Relaxed structures: Fm-3m BaSe(100) on Pnma Ca2Si(100)

2 cells of BaSe(100) on 1 of Ca2Si(100), with [011] along [010]; the film is strained by +2.9% and −3.7% in the plane and +0.4% along its normal. The learned potential PET-MAD placed the film on the substrate, for up to three pairs of terminations. DFT then relaxed up to 6 Å on each side of the interface, with the rest of the substrate held and the rest of the film rigid, and the same atoms of each slab alone.

The interface (12 Ba, 24 Ca, 12 Se and 12 Si atoms), relaxed in r2SCAN+rVV10:
60
Lattice="4.809 0 0 0 8.9982 0 0 0 53.76" pbc="T T F"
Ca 1.2 7.293 6.518
Ca 1.195 3.648 6.991
Si 3.605 5.552 7.634
Si 1.201 0.95 8.049
Ca 3.607 8.471 8.687
Ca 3.609 2.896 9.573
Ca 1.206 6.114 9.935
Ca 1.202 0.677 11.013
Si 1.202 3.563 11.72
Si 3.607 8.062 11.673
Ca 3.607 5.175 12.422
Ca 3.607 1.607 13.448
Ca 1.202 7.391 13.739
Ca 1.202 3.823 14.765
Si 1.202 0.936 15.515
Si 3.607 5.436 15.467
Ca 3.607 8.322 16.216
Ca 3.607 2.892 17.243
Ca 1.202 6.106 17.534
Ca 1.202 0.676 18.56
Si 1.202 3.563 19.309
Si 3.607 8.062 19.262
Ca 3.607 5.175 20.011
Ca 3.607 1.607 21.038
Ca 1.202 7.391 21.329
Ca 1.202 3.823 22.355
Si 1.202 0.955 23.064
Si 3.607 5.436 23.057
Ca 3.606 8.307 23.792
Ca 3.606 2.93 24.811
Ca 1.201 6.067 25.261
Ca 1.201 0.569 26.065
Si 3.606 8.089 26.795
Si 1.201 3.486 27.122
Ca 3.605 5.378 27.875
Ca 3.605 1.791 28.155
Ba 1.2 8.031 30.358
Se 3.604 5.764 30.741
Se 3.604 1.298 30.9
Ba 1.2 3.559 30.891
Se 1.199 8.037 33.95
Ba 3.603 1.259 34.104
Se 1.199 3.552 34.099
Ba 3.603 5.832 34.054
Se 3.603 1.298 37.365
Ba 1.199 3.548 37.365
Se 3.603 5.797 37.365
Ba 1.199 8.047 37.365
Ba 3.603 1.298 40.681
Se 1.199 3.548 40.681
Ba 3.603 5.797 40.681
Se 1.199 8.047 40.681
Se 3.605 1.305 43.998
Ba 1.202 3.553 44.003
Se 3.605 5.804 43.998
Ba 1.202 8.053 44.003
Ba 3.605 1.303 47.236
Ba 3.605 5.803 47.236
Se 1.201 3.554 47.258
Se 1.201 8.053 47.258

The strained slab of Fm-3m BaSe(100) alone (12 Ba and 12 Se atoms), relaxed in r2SCAN+rVV10:
24
Lattice="4.809 0 0 0 8.9982 0 0 0 30.24" pbc="T T F"
Se 3.605 1.31 6.885
Ba 1.2 3.558 6.908
Se 3.605 5.809 6.885
Ba 1.2 8.057 6.908
Ba 3.603 1.306 10.14
Se 1.199 3.558 10.145
Ba 3.603 5.805 10.14
Se 1.199 8.057 10.145
Se 3.603 1.302 13.462
Ba 1.198 3.552 13.462
Se 3.603 5.802 13.462
Ba 1.198 8.051 13.462
Ba 3.603 1.302 16.778
Se 1.198 3.552 16.778
Ba 3.603 5.802 16.778
Se 1.198 8.051 16.778
Se 3.604 1.309 20.094
Ba 1.201 3.558 20.1
Se 3.604 5.808 20.094
Ba 1.201 8.057 20.1
Ba 3.605 1.308 23.332
Ba 3.605 5.807 23.332
Se 1.2 3.558 23.355
Se 1.2 8.057 23.355
